Relaxed point defects in CdSiN2 (I-42d)

Each is one defect in a periodic cell, named by the atoms that it adds and removes. Nearby atoms may have rearranged, and its site needn't be the most stable one. Unless it was free, the lattice is the bulk crystal's, which may come from another functional.

One N vacancy (Cd16N31Si16, charge +3), relaxed in r2SCAN:
63
Lattice="-9.6025 0 0 0 -9.6025 0 -4.8012 -4.8012 8.1649" pbc="T T T"
Cd -4.774 -9.599 0.001
Si -2.406 -7.199 0.002
Cd -0.034 -4.769 0.011
Si -2.415 -2.399 0.001
N -3.157 -8.401 1.017
N -6.468 -6.043 1.046
N -1.67 -5.986 0.999
N -7.953 -3.601 1.018
N -3.158 -3.6 1.017
N -6.467 -1.16 0.994
N -1.67 -1.216 1.041
Si -2.409 -9.603 2.035
Cd -4.774 -7.206 2.036
Si -7.222 -4.794 2.041
Si -2.418 -4.801 2.035
Cd -9.635 -2.432 2.027
Cd -9.727 -7.116 2.141
Cd -4.745 -2.431 2.072
Si -7.018 -9.923 2.322
N -8.444 -10.359 3.049
N -10.778 -8.84 3.027
N -8.412 -5.579 3.044
N -6.006 -4.057 3.041
N -3.594 -10.337 3.079
N -5.996 -8.845 3.095
N -3.616 -5.556 3.051
N -10.812 -4.065 3.054
Si -9.613 -9.579 4.1
Si -4.767 -9.605 4.122
Cd -7.216 -7.189 4.122
Cd -2.431 -7.178 4.081
Si -9.619 -4.81 4.073
Si -4.805 -4.807 4.073
Cd -2.395 -2.414 4.062
Cd -7.182 -2.497 4.165
N -10.367 -10.8 5.095
N -5.563 -10.807 5.105
N -8.855 -8.402 5.113
N -4.052 -8.386 5.122
N -10.362 -6.008 5.094
N -5.561 -5.995 5.102
N -8.855 -3.616 5.085
N -4.054 -3.602 5.092
Cd -11.978 -9.506 6.034
Si -9.572 -12 6.084
Si -4.813 -12.028 6.102
Cd -7.195 -9.588 6.14
Si -9.609 -7.195 6.126
Si -4.82 -7.19 6.129
Cd -12.016 -4.813 6.08
Cd -7.231 -4.824 6.12
N -10.797 -12.761 7.112
N -8.397 -11.263 7.124
N -6.009 -7.935 7.148
N -8.416 -6.446 7.149
N -5.98 -12.763 7.172
N -13.245 -11.245 7.156
N -10.808 -7.943 7.16
N -13.213 -6.419 7.161
Si -11.822 -11.689 7.887
Cd -9.548 -9.57 8.13
Cd -4.928 -4.882 8.067
Si -12.022 -7.208 8.162

One N vacancy (Cd16N31Si16, charge -1), loosely relaxed in r2SCAN:
63
Lattice="-9.6025 0 0 0 -9.6025 0 -4.8012 -4.8012 8.1649" pbc="T T T"
Cd -4.838 -9.603 0.038
Si -2.372 -7.196 0.019
Cd -9.347 -9.563 0.219
N -3.141 -8.402 1.016
N -6.425 -5.897 1.016
N -7.986 -3.602 1.016
N -3.112 -3.599 1.018
N -6.427 -1.306 1.022
N -1.638 -1.193 0.986
N -1.642 -6.007 1.054
Cd -9.353 -7.24 1.824
Si -7.329 -9.822 2.037
Si -2.372 -9.606 2.018
Cd -4.835 -7.203 2.001
Cd -4.771 -2.428 2.043
Si -7.211 -4.754 2.067
Si -2.394 -4.805 2.053
Cd -9.63 -2.411 2.05
N -6.096 -8.894 2.947
N -3.596 -10.334 3.034
N -10.733 -8.872 3.021
N -8.387 -5.511 3.11
N -3.618 -5.547 3.053
N -10.814 -4.05 3.096
N -6.002 -4.028 3.081
N -8.386 -10.511 3.237
Si -4.852 -9.594 4.003
Cd -2.357 -7.206 3.984
Cd -2.411 -11.981 4.101
Si -9.596 -9.641 4.12
Cd -7.212 -7.221 4.053
Si -9.618 -4.81 4.121
Si -4.807 -4.796 4.084
Cd -7.225 -2.512 4.21
N -5.569 -10.798 5.045
N -4.122 -8.347 4.978
N -8.854 -8.407 5.106
N -10.385 -6.02 5.107
N -5.585 -5.98 5.095
N -4.054 -3.598 5.099
N -10.376 -10.806 5.156
N -8.924 -3.655 5.227
Cd -12.028 -9.488 5.994
Si -4.798 -11.964 6.081
Cd -7.21 -9.624 6.102
Si -9.609 -7.206 6.117
Si -4.819 -7.19 6.082
Si -9.66 -12.009 6.201
Cd -12.014 -4.786 6.15
Cd -7.16 -4.796 6.222
N -13.19 -11.091 6.962
N -10.802 -7.975 7.12
N -6.01 -7.952 7.109
N -13.188 -6.489 7.095
N -8.417 -6.457 7.148
N -5.937 -12.73 7.179
N -8.406 -11.269 7.172
N -10.907 -12.717 7.255
Si -12.01 -7.249 8.135
Si -7.191 -7.197 8.149
Si -12.135 -11.779 8.163
Cd -9.572 -9.57 8.156
Cd -4.834 -9.596 8.153

One Si vacancy (Cd16N32Si15, charge -4), relaxed in r2SCAN:
63
Lattice="-9.6025 0 0 0 -9.6025 0 -4.8012 -4.8012 8.1649" pbc="T T T"
Si -7.232 -7.218 0.005
Si -2.369 -2.389 0.009
Cd -4.805 -0.002 0.003
Cd -9.602 -9.611 0.108
N -3.228 -8.383 0.951
N -6.438 -6.024 0.998
N -1.685 -5.992 0.998
N -7.913 -3.618 0.986
N -3.162 -3.586 1.003
N -6.382 -1.222 0.952
N -7.907 -8.449 1.064
N -1.7 -1.158 1.069
Si -7.091 -9.661 2.05
Si -2.517 -9.549 2.047
Cd -4.783 -7.16 2.004
Si -7.232 -4.827 1.984
Si -2.369 -4.783 1.994
Cd -4.817 -2.44 1.998
Cd -9.418 -7.639 2.593
Cd -9.812 -1.911 2.64
N -3.696 -10.396 3.042
N -5.908 -8.81 3.033
N -8.414 -5.566 3.02
N -3.6 -5.485 3.038
N -5.993 -4.129 3.023
N -10.791 -4.029 3.021
N -8.089 -10.42 3.143
N -11.1 -8.796 3.126
Cd -2.437 -7.076 4.031
Si -9.602 -4.799 4.035
Cd -7.154 -2.55 4.021
Si -4.806 -9.604 4.129
Cd -7.07 -7.166 4.131
Si -4.801 -4.805 4.08
Cd -2.54 -2.444 4.138
N -10.416 -11.106 5.036
N -8.796 -8.085 5.025
N -5.575 -10.794 5.141
N -4.035 -8.418 5.144
N -5.484 -6 5.128
N -10.398 -5.905 5.124
N -8.809 -3.695 5.125
N -4.127 -3.608 5.13
Cd -7.716 -9.825 5.502
Cd -11.549 -9.41 5.555
Si -9.66 -12.123 6.118
Si -9.549 -7.087 6.117
Si -4.829 -11.976 6.172
Si -4.783 -7.234 6.172
Cd -12.046 -4.785 6.156
Cd -7.163 -4.823 6.164
N -8.449 -11.305 7.099
N -10.758 -7.907 7.099
N -10.826 -12.832 7.211
N -6.021 -12.771 7.165
N -13.221 -11.293 7.168
N -5.983 -7.911 7.177
N -13.183 -6.44 7.156
N -8.384 -6.379 7.218
Cd -9.597 -9.603 8.055
Si -7.214 -11.975 8.157
Cd -4.805 -9.601 8.16
Si -11.989 -7.231 8.155

One Si vacancy (Cd16N32Si15, charge -3, atomic moments summing to 0.7 μB), loosely relaxed in r2SCAN:
63
Lattice="-9.6025 0 0 0 -9.6025 0 -4.8012 -4.8012 8.1649" pbc="T T T"
Si -2.388 -2.401 0.031
Cd -9.617 -4.676 0.183
Cd -9.59 -0.195 0.203
N -3.285 -8.405 0.877
N -1.72 -6.008 0.906
N -7.832 -3.656 0.933
N -6.343 -1.254 0.895
N -7.93 -8.471 1.022
N -6.431 -6.067 0.995
N -3.188 -3.636 0.988
N -1.745 -1.179 1.023
Si -7.065 -9.671 1.936
Si -2.505 -9.552 1.936
Cd -9.61 -7.193 1.948
Cd -4.791 -7.222 2
Si -7.178 -4.826 1.975
Si -2.421 -4.849 1.995
Cd -4.799 -2.446 2.036
N -8.125 -10.639 2.808
N -11.038 -8.585 2.798
N -3.63 -10.36 3.023
N -5.967 -8.885 3.028
N -8.389 -5.57 2.992
N -3.629 -5.586 3.028
N -10.819 -4.171 2.985
N -5.99 -4.109 3.038
Cd -2.299 -2.448 3.837
Cd -9.653 -9.732 3.939
Cd -7.166 -7.196 4.016
Si -9.618 -4.829 4.004
Si -4.799 -9.647 4.078
Cd -2.428 -7.199 4.111
Si -4.79 -4.825 4.068
Cd -7.24 -2.524 4.057
N -5.545 -10.857 5.094
N -4.087 -8.44 5.117
N -10.323 -6.034 5.072
N -5.53 -6.026 5.09
N -8.889 -3.672 5.093
N -4.049 -3.615 5.066
N -8.596 -8.308 5.201
N -10.655 -11.032 5.288
Si -9.698 -12.113 6.13
Si -4.798 -12.055 6.138
Cd -7.155 -9.649 6.136
Si -9.533 -7.212 6.091
Si -4.808 -7.225 6.135
Cd -12.013 -4.817 6.066
Cd -7.187 -4.844 6.127
Cd -12.079 -9.655 6.155
N -10.771 -7.979 7.049
N -6.007 -12.823 7.135
N -8.443 -11.312 7.056
N -13.172 -6.477 7.104
N -10.827 -12.887 7.208
N -13.265 -11.311 7.223
N -5.985 -7.94 7.179
N -8.384 -6.456 7.155
Si -7.241 -12.039 8.083
Cd -9.611 -9.64 8.05
Si -11.964 -7.254 8.102
Cd -9.581 -4.869 8.069
Si -12.017 -12.068 8.161

One interstitial N atom (Cd16N33Si16, charge +1, atomic moments summing to 1.5 μB), loosely relaxed in r2SCAN:
65
Lattice="-9.6025 0 0 0 -9.6025 0 -4.8012 -4.8012 8.1649" pbc="T T T"
Cd -4.794 -4.766 0.032
N -3.238 -8.533 0.974
N -7.934 -8.405 0.997
N -1.541 -6.622 1.049
N -6.473 -5.978 1.012
N -1.52 -5.331 0.984
N -7.934 -3.546 1.024
N -3.233 -3.425 1.048
N -6.466 -1.176 1.014
N -1.627 -1.176 1.013
Si -7.193 -9.588 2.039
Cd -4.792 -7.187 1.991
Si -7.215 -4.771 2.035
Cd -9.586 -2.361 2.036
Si -2.414 -9.635 2.052
Cd -4.875 -2.314 2.09
Cd -9.407 -7.316 2.234
Si -2.48 -4.465 2.174
N -5.987 -8.83 3.046
N -3.587 -5.484 3.004
N -8.398 -10.321 3.065
N -3.604 -10.345 3.096
N -10.83 -8.867 3.084
N -8.433 -5.493 3.06
N -6.018 -4.025 3.054
N -10.83 -3.885 3.177
Cd -2.413 -7.164 4.037
Si -4.802 -4.765 4.047
Cd -7.22 -11.978 4.089
Si -9.596 -9.59 4.093
Si -4.806 -9.579 4.089
Cd -7.164 -7.201 4.088
Si -9.621 -4.744 4.101
Cd -12.017 -11.879 4.211
N -5.514 -5.995 5.035
N -5.571 -10.777 5.109
N -8.843 -8.372 5.086
N -4.043 -8.383 5.103
N -10.372 -5.978 5.077
N -8.848 -3.575 5.122
N -4.049 -3.579 5.068
N -10.315 -10.758 5.151
Cd -7.214 -4.876 5.982
Si -9.605 -11.99 6.139
Si -4.824 -12.012 6.088
Cd -11.964 -9.554 6.099
Si -9.608 -7.176 6.098
Si -4.797 -7.165 6.095
Cd -12.021 -4.777 6.097
Cd -7.214 -9.591 6.152
N -6.029 -12.866 7.019
N -10.819 -12.73 7.131
N -13.234 -11.263 7.126
N -10.788 -7.923 7.141
N -6.028 -7.888 7.104
N -13.199 -6.433 7.122
N -8.405 -6.412 7.094
N -8.392 -11.272 7.182
Cd -14.201 -9.439 7.949
Si -7.286 -12.289 8.017
Si -11.992 -7.166 8.149
Si -7.212 -7.122 8.136
Cd -9.679 -4.839 8.099
Cd -14.388 -14.395 8.153
Si -12.014 -11.985 8.151

One interstitial N atom (Cd16N33Si16, charge +3), loosely relaxed in r2SCAN:
65
Lattice="-9.6025 0 0 0 -9.6025 0 -4.8012 -4.8012 8.1649" pbc="T T T"
Si -7.244 -7.195 0
Cd -9.561 -4.831 0.008
Cd -4.858 -9.526 0.065
N -3.965 -3.188 0.411
N -6.494 -1.185 0.945
N -7.994 -8.392 0.998
N -3.153 -8.402 0.971
N -1.674 -5.97 1.009
N -7.995 -3.584 1.036
N -2.836 -3.5 1.013
N -1.526 -1.093 1.001
N -6.536 -6.029 1.079
Si -7.237 -9.586 1.997
Si -2.383 -9.554 2.031
Cd -9.597 -7.197 2.041
Cd -4.81 -7.173 2.037
Si -2.343 -4.88 2.141
Si -7.252 -4.79 2.065
Cd -9.554 -2.403 2.135
Cd -5.068 -2.26 2.289
N -3.594 -10.354 3
N -6.01 -8.846 2.987
N -3.639 -5.515 3.035
N -8.407 -10.319 3.055
N -10.814 -8.809 3.077
N -8.426 -5.554 3.095
N -10.803 -4.071 3.128
N -6.057 -4.032 3.093
Si -4.804 -9.56 4.014
Cd -7.218 -7.225 4.042
Cd -2.424 -11.996 4.08
Cd -7.272 -11.931 4.135
Si -9.613 -9.594 4.075
Cd -11.963 -7.15 4.094
Si -9.582 -4.823 4.142
Si -4.823 -4.768 4.07
N -4.045 -8.341 4.977
N -10.357 -10.815 5.073
N -5.534 -10.763 5.052
N -8.852 -8.416 5.129
N -5.593 -5.989 5.072
N -4.072 -3.586 5.091
N -10.278 -5.978 5.247
N -8.846 -3.612 5.155
Cd -12.118 -9.648 5.975
Si -4.748 -7.172 6.029
Cd -7.102 -4.661 5.983
Si -9.623 -11.996 6.123
Si -4.803 -11.962 6.09
Cd -7.184 -9.609 6.089
Si -9.73 -7.337 6.126
Cd -12.007 -4.757 6.13
N -5.902 -7.969 7.049
N -6.013 -12.68 7.116
N -13.213 -11.235 7.12
N -8.417 -11.209 7.131
N -10.971 -8.028 7.054
N -13.218 -6.418 7.088
N -10.819 -12.715 7.153
N -8.531 -7.041 7.602
Cd -9.93 -9.816 7.957
Cd -4.748 -14.317 8.064
Si -7.219 -11.973 8.141
Si -12.074 -7.212 8.126
Si -6.793 -7.113 8.149

One interstitial N atom (Cd16N33Si16, charge -3), loosely relaxed in r2SCAN:
65
Lattice="-9.6025 0 0 0 -9.6025 0 -4.8012 -4.8012 8.1649" pbc="T T T"
Si -7.205 -7.218 0.012
Si -2.426 -7.217 0.048
Cd -4.888 -4.836 0.033
Si -2.236 -2.581 0.096
N -1.708 -1.078 0.924
N -7.99 -8.405 1.018
N -3.251 -8.407 1.018
N -7.788 -3.602 1.018
N -3.427 -3.602 1.016
N -1.106 -3.61 1.012
N -6.49 -1.156 0.972
N -6.49 -6.053 1.075
N -1.711 -6.137 1.126
Si -2.237 -4.628 1.94
Si -7.209 -9.591 2.029
Si -2.428 -9.595 1.994
Cd -9.598 -7.154 2.046
Cd -4.882 -2.368 2.007
Cd -4.768 -7.143 2.096
Si -7.195 -4.791 2.068
Cd -9.508 -2.381 2.155
N -3.62 -10.351 3.034
N -3.578 -5.479 3.016
N -8.385 -10.346 3.083
N -10.825 -8.868 3.058
N -6.017 -8.848 3.052
N -8.412 -5.514 3.104
N -6.019 -4.029 3.099
N -10.96 -4.127 3.454
Cd -2.428 -11.949 4.049
Cd -2.352 -7.092 3.986
Si -4.755 -4.753 4.039
Cd -7.199 -12.031 4.142
Si -9.618 -9.601 4.079
Si -4.801 -9.595 4.054
Cd -7.188 -7.2 4.175
Si -9.606 -4.802 4.184
N -4.004 -8.385 5.009
N -5.486 -5.946 5.03
N -10.335 -10.814 5.111
N -5.535 -10.794 5.093
N -8.863 -8.436 5.094
N -4.063 -3.571 5.113
N -10.29 -6.058 5.169
N -8.805 -3.622 5.199
Si -4.807 -7.203 6.019
Cd -11.99 -4.806 6.032
Si -4.819 -12.009 6.126
Cd -11.999 -9.576 6.061
Si -9.603 -12.014 6.153
Cd -7.228 -9.659 6.16
Si -9.558 -7.25 6.163
Cd -7.153 -4.914 6.216
N -6.167 -7.871 6.743
N -6.022 -12.742 7.148
N -13.184 -11.265 7.121
N -10.82 -7.974 7.104
N -13.214 -6.491 7.101
N -10.816 -12.76 7.155
N -8.422 -11.257 7.174
N -8.383 -6.52 7.186
Cd -14.3 -9.632 8.046
Si -11.994 -7.214 8.137
Cd -9.574 -4.865 8.111
Cd -4.799 -4.854 8.161

One interstitial N atom (Cd16N33Si16, charge +2, atomic moments summing to 0.7 μB), loosely relaxed in r2SCAN:
65
Lattice="-9.6025 0 0 0 -9.6025 0 -4.8012 -4.8012 8.1649" pbc="T T T"
Cd -4.807 -4.772 0.026
N -1.619 -5.367 0.941
N -3.222 -8.508 0.966
N -7.941 -8.4 0.996
N -6.472 -5.979 1.012
N -7.939 -3.557 1.026
N -6.468 -1.176 1.011
N -1.63 -1.178 1.013
N -1.626 -6.574 1.079
N -3.218 -3.455 1.054
Si -7.189 -9.584 2.036
Si -2.404 -9.63 2.048
Cd -4.802 -7.181 1.997
Si -7.209 -4.773 2.037
Cd -9.575 -2.352 2.03
Cd -4.881 -2.317 2.095
Si -2.495 -4.437 2.236
Cd -9.399 -7.314 2.256
N -5.98 -8.826 3.04
N -3.58 -5.487 3.026
N -8.396 -10.315 3.059
N -3.599 -10.337 3.081
N -10.826 -8.845 3.073
N -8.431 -5.501 3.058
N -6.015 -4.029 3.061
N -10.804 -3.9 3.162
Cd -7.225 -11.978 4.082
Si -9.592 -9.589 4.085
Si -4.805 -9.58 4.084
Cd -7.151 -7.202 4.088
Cd -2.417 -7.17 4.077
Si -9.609 -4.757 4.113
Si -4.805 -4.769 4.06
Cd -12.015 -11.874 4.21
N -10.316 -10.764 5.132
N -5.573 -10.782 5.099
N -8.847 -8.365 5.077
N -4.048 -8.392 5.11
N -10.371 -5.978 5.089
N -5.518 -5.995 5.054
N -8.841 -3.579 5.125
N -4.044 -3.576 5.066
Cd -7.211 -4.88 5.985
Si -9.605 -11.988 6.13
Si -4.81 -11.999 6.078
Cd -11.948 -9.551 6.092
Cd -7.217 -9.586 6.113
Si -9.604 -7.178 6.105
Si -4.79 -7.167 6.102
Cd -12.023 -4.777 6.102
N -6.001 -12.848 7.04
N -10.82 -12.723 7.125
N -13.231 -11.252 7.129
N -10.783 -7.926 7.147
N -6.024 -7.908 7.114
N -13.195 -6.437 7.127
N -8.4 -6.418 7.11
N -8.386 -11.265 7.164
Cd -14.189 -9.436 7.922
Si -7.303 -12.315 7.959
Si -7.203 -7.128 8.14
Cd -9.685 -4.834 8.096
Si -12.011 -11.985 8.151
Si -11.991 -7.172 8.152
Cd -14.378 -4.805 8.16

One interstitial N atom (Cd16N33Si16, charge -2, atomic moments summing to 0.8 μB), loosely relaxed in r2SCAN:
65
Lattice="-9.6025 0 0 0 -9.6025 0 -4.8012 -4.8012 8.1649" pbc="T T T"
Si -7.199 -7.226 0.004
Si -2.427 -7.225 0.018
Cd -4.891 -4.834 0.001
Cd -0.012 -0.038 0.004
Si -2.286 -2.539 0.123
N -7.983 -8.405 1.018
N -3.228 -8.406 1.018
N -7.808 -3.602 1.018
N -3.438 -3.602 1.017
N -1.107 -3.607 1.018
N -6.48 -1.16 0.989
N -1.689 -1.103 0.992
N -1.692 -6.108 1.054
N -6.482 -6.049 1.057
Si -2.289 -4.669 1.916
Si -7.201 -9.583 2.036
Si -2.429 -9.584 2.022
Cd -9.613 -7.167 2.036
Cd -4.886 -2.371 2.041
Cd -4.771 -7.156 2.077
Si -7.191 -4.799 2.057
Cd -9.484 -2.348 2.145
N -3.569 -5.506 3.02
N -8.378 -10.327 3.094
N -3.62 -10.346 3.053
N -10.825 -8.846 3.07
N -6.008 -8.841 3.061
N -8.419 -5.524 3.077
N -6.017 -4.054 3.102
N -10.92 -4.082 3.325
Cd -2.368 -7.112 4.023
Si -4.761 -4.788 4.047
Cd -7.189 -12.028 4.132
Cd -2.436 -11.959 4.069
Si -9.615 -9.584 4.085
Si -4.803 -9.595 4.071
Cd -7.2 -7.193 4.126
Si -9.601 -4.793 4.142
N -10.338 -10.806 5.102
N -5.536 -10.803 5.101
N -8.857 -8.409 5.097
N -4.015 -8.396 5.051
N -5.503 -5.988 5.05
N -4.057 -3.599 5.11
N -10.304 -6.018 5.152
N -8.817 -3.611 5.155
Si -9.606 -12.015 6.134
Si -4.816 -12.026 6.12
Cd -7.236 -9.651 6.139
Cd -11.989 -9.58 6.072
Si -4.801 -7.213 6.061
Cd -12.002 -4.814 6.078
Si -9.562 -7.218 6.157
Cd -7.17 -4.894 6.179
N -6.121 -7.92 6.876
N -10.809 -12.768 7.145
N -6.024 -12.764 7.135
N -13.179 -11.284 7.11
N -10.817 -7.95 7.102
N -13.22 -6.481 7.128
N -8.423 -11.263 7.154
N -8.372 -6.497 7.184
Cd -14.281 -9.658 8.056
Si -11.989 -7.207 8.147
Cd -9.576 -4.852 8.128

One interstitial Cd atom (Cd17N32Si16, charge +2), loosely relaxed in r2SCAN:
65
Lattice="-9.6025 0 0 0 -9.6025 0 -4.8012 -4.8012 8.1649" pbc="T T T"
Cd -4.817 -9.586 0.015
Si -7.191 -7.18 0.015
Si -2.406 -7.207 0.013
Cd -4.819 -4.786 0.04
Si -7.221 -2.357 0.017
Si -2.441 -2.39 0.016
N -7.961 -8.378 1.021
N -3.164 -8.408 1.012
N -6.467 -5.968 1.041
N -3.17 -3.603 1.04
N -6.467 -1.158 1.021
N -1.674 -1.193 1.023
N -1.727 -6.051 1.127
N -7.898 -3.512 1.135
Cd -9.617 -4.771 1.224
Si -7.198 -9.568 2.043
Si -2.435 -9.601 2.037
Cd -4.809 -7.209 2.02
Cd -4.825 -2.363 2.027
Cd -9.601 -7.367 2.117
Si -7.122 -4.763 2.102
Si -2.514 -4.813 2.099
Cd -9.637 -2.193 2.129
N -8.376 -10.285 3.108
N -3.62 -10.348 3.061
N -10.858 -8.88 3.099
N -6.011 -8.818 3.065
N -3.666 -5.583 3.093
N -8.398 -5.513 3.091
N -10.841 -4.057 3.088
N -5.969 -3.994 3.096
Si -4.813 -9.584 4.043
Cd -7.226 -11.995 4.094
Cd -2.426 -11.975 4.099
Si -9.619 -9.582 4.095
Cd -7.207 -7.192 4.103
Cd -2.408 -7.179 4.093
Si -9.619 -4.784 4.147
Si -4.813 -4.786 4.098
N -10.322 -10.822 5.088
N -5.537 -10.813 5.097
N -4.09 -8.369 5.11
N -8.918 -8.342 5.087
N -10.385 -5.978 5.13
N -5.608 -5.938 5.101
N -8.855 -3.589 5.129
N -4.016 -3.637 5.101
Si -4.789 -12.09 6.094
Cd -11.836 -9.57 6.082
Cd -7.418 -9.6 6.074
Si -4.84 -7.091 6.099
Si -9.603 -12.006 6.151
Si -9.637 -7.166 6.152
Cd -11.995 -4.777 6.175
Cd -7.239 -4.79 6.171
Cd -4.841 -9.604 6.96
N -13.149 -11.303 7.064
N -6.087 -7.87 7.069
N -10.792 -12.733 7.177
N -5.997 -12.739 7.154
N -8.408 -11.244 7.169
N -10.825 -7.927 7.175
N -13.234 -6.434 7.155
N -8.442 -6.436 7.173
Cd -4.817 -14.389 8.159

One interstitial Si atom (Cd16N32Si17, charge +4), loosely relaxed in r2SCAN:
65
Lattice="-9.6025 0 0 0 -9.6025 0 -4.8012 -4.8012 8.1649" pbc="T T T"
Si -2.338 -7.277 0.018
Si -7.166 -7.204 0.026
Si -7.207 -2.387 0.027
Si -2.43 -2.308 0.018
Cd -9.25 -4.836 0.061
Cd -5.121 -4.759 0.066
N -1.653 -5.867 0.924
N -3.118 -3.721 0.925
N -7.936 -8.412 1.006
N -3.146 -8.381 1.011
N -6.442 -1.179 1.009
N -1.626 -1.205 1.013
N -6.495 -6.038 1.132
N -7.882 -3.556 1.132
Si -7.188 -9.597 2.038
Si -2.388 -9.596 2.012
Cd -9.506 -7.211 2.114
Cd -4.786 -7.217 2.077
Si -7.186 -4.798 2.134
Cd -9.588 -2.371 2.077
Cd -4.865 -2.374 2.109
Si -2.384 -4.798 2.216
N -3.559 -10.388 3.015
N -10.819 -8.799 3.012
N -8.386 -10.319 3.095
N -5.988 -8.87 3.088
N -3.572 -5.598 3.122
N -8.438 -5.491 3.113
N -5.926 -4.098 3.102
N -10.797 -3.995 3.118
Si -4.734 -9.64 4.042
Si -9.645 -9.548 4.039
Cd -7.182 -7.095 4.036
Cd -7.189 -2.509 4.025
Cd -12.01 -11.982 4.163
Cd -11.972 -7.215 4.169
Si -4.765 -4.856 4.167
Si -9.604 -4.735 4.169
N -5.475 -10.88 5.034
N -8.9 -8.317 5.04
N -10.329 -10.738 5.103
N -4.051 -8.457 5.112
N -5.564 -6.063 5.174
N -10.368 -5.931 5.171
N -4.007 -3.662 5.172
N -8.808 -3.527 5.176
Cd -7.196 -9.615 5.304
Si -4.762 -12.031 6.131
Si -9.57 -11.895 6.126
Cd -11.988 -9.597 6.076
Si -4.813 -7.302 6.133
Si -9.614 -7.166 6.134
Cd -7.185 -4.795 6.148
Cd -11.989 -4.798 6.219
N -13.149 -11.278 7.13
N -10.827 -7.918 7.135
N -5.968 -12.753 7.163
N -10.684 -12.638 7.208
N -8.225 -10.972 7.21
N -6.146 -8.219 7.218
N -13.293 -6.554 7.208
N -8.405 -6.439 7.16
Si -7.188 -9.593 7.889
Cd -9.617 -14.384 8.155
Cd -14.361 -4.809 8.154

One interstitial Si atom (Cd16N32Si17, charge +3, atomic moments summing to 0.7 μB), loosely relaxed in r2SCAN:
65
Lattice="-9.6025 0 0 0 -9.6025 0 -4.8012 -4.8012 8.1649" pbc="T T T"
Cd -4.809 -9.587 0.004
Si -2.398 -7.304 0.018
Si -7.195 -7.222 0.024
Cd -9.29 -4.804 0.021
Cd -5.08 -4.791 0.024
Si -7.178 -2.368 0.025
Si -2.372 -2.279 0.021
Cd -9.566 -0.004 0.003
N -1.693 -5.888 0.9
N -3.078 -3.703 0.898
N -7.951 -8.412 1.038
N -6.427 -1.177 1.04
N -3.153 -8.407 1.058
N -6.498 -6.041 1.1
N -7.879 -3.551 1.1
N -1.618 -1.178 1.06
Si -7.189 -9.597 2.06
Si -2.387 -9.595 2.057
Cd -9.538 -7.205 2.109
Cd -4.798 -7.21 2.07
Si -7.188 -4.798 2.099
Cd -9.578 -2.379 2.072
Cd -4.838 -2.382 2.105
Si -2.386 -4.798 2.17
N -3.555 -10.392 3.05
N -10.819 -8.8 3.049
N -8.385 -10.329 3.11
N -5.988 -8.864 3.106
N -3.575 -5.582 3.098
N -8.433 -5.496 3.086
N -5.936 -4.095 3.078
N -10.797 -4.011 3.094
Cd -7.176 -7.092 4.041
Cd -7.198 -2.507 4.036
Si -9.637 -9.558 4.062
Si -4.737 -9.636 4.063
Si -9.606 -4.752 4.143
Si -4.766 -4.839 4.142
Cd -11.997 -11.996 4.168
Cd -11.984 -7.199 4.169
N -5.48 -10.895 5.016
N -8.896 -8.303 5.021
N -10.328 -10.754 5.126
N -4.051 -8.444 5.133
N -5.543 -6.041 5.154
N -10.355 -5.945 5.152
N -8.831 -3.551 5.156
N -4.019 -3.649 5.154
Cd -7.191 -9.607 5.378
Si -4.784 -12.037 6.13
Cd -11.986 -9.597 6.085
Si -9.592 -7.161 6.132
Cd -7.186 -4.795 6.124
Si -9.592 -11.947 6.156
Si -4.786 -7.249 6.159
Cd -11.987 -4.795 6.193
N -13.179 -11.282 7.139
N -10.797 -7.913 7.145
N -5.996 -12.761 7.163
N -10.763 -12.711 7.181
N -13.213 -6.482 7.179
N -8.379 -6.431 7.161
N -8.393 -11.168 7.276
N -5.981 -8.022 7.287
Si -7.18 -9.591 7.806

N in place of one Cd atom (Cd15N33Si16, charge +1), loosely relaxed in r2SCAN:
64
Lattice="-9.6025 0 0 0 -9.6025 0 -4.8012 -4.8012 8.1649" pbc="T T T"
Si -2.398 -7.189 0
Cd -0.036 -4.784 0.001
Si -2.415 -2.405 0.008
N -9.12 -9.139 0.295
N -8.186 -8.609 0.741
N -3.151 -8.396 1.009
N -6.506 -6.061 1.037
N -1.665 -5.984 1.018
N -7.955 -3.622 1.006
N -3.17 -3.625 1.011
N -6.442 -1.23 0.999
N -1.718 -1.235 1.03
Cd -9.627 -2.327 1.876
Si -2.386 -9.617 2.004
Cd -4.779 -7.203 2.016
Si -7.23 -4.808 2.038
Si -2.405 -4.789 2.05
Cd -4.75 -2.427 2.071
Si -7.084 -9.876 2.22
Cd -9.79 -7.092 2.243
N -6.027 -8.843 3.031
N -6.007 -4.077 3.029
N -8.417 -10.405 3.083
N -3.608 -10.322 3.055
N -10.795 -8.867 3.06
N -8.412 -5.571 3.064
N -3.61 -5.556 3.054
N -10.786 -4.047 3.052
Cd -2.38 -2.397 4.032
Si -9.606 -9.614 4.094
Si -4.802 -9.596 4.073
Cd -7.2 -7.179 4.14
Cd -2.46 -7.199 4.112
Si -9.609 -4.794 4.104
Si -4.812 -4.809 4.074
Cd -7.215 -2.521 4.152
N -10.356 -10.817 5.107
N -5.585 -10.804 5.052
N -8.849 -8.413 5.092
N -4.096 -8.393 5.095
N -10.369 -6.019 5.091
N -5.551 -6.003 5.1
N -4.061 -3.579 5.059
N -8.837 -3.651 5.156
Cd -12.002 -9.524 6.026
Si -9.589 -12.022 6.109
Si -4.82 -11.996 6.074
Cd -7.2 -9.61 6.129
Si -9.598 -7.209 6.114
Cd -12.09 -4.843 6.096
Si -4.806 -7.178 6.158
Cd -7.046 -4.828 6.331
N -10.832 -12.78 7.12
N -5.996 -12.661 7.127
N -13.228 -11.197 7.084
N -6.02 -7.956 7.141
N -13.162 -6.495 7.12
N -8.41 -6.46 7.134
N -8.425 -11.26 7.154
N -10.776 -7.981 7.15
Si -11.923 -11.794 7.948
Si -12.012 -7.241 8.13
Cd -9.577 -4.814 8.141
Cd -9.584 -9.598 8.152
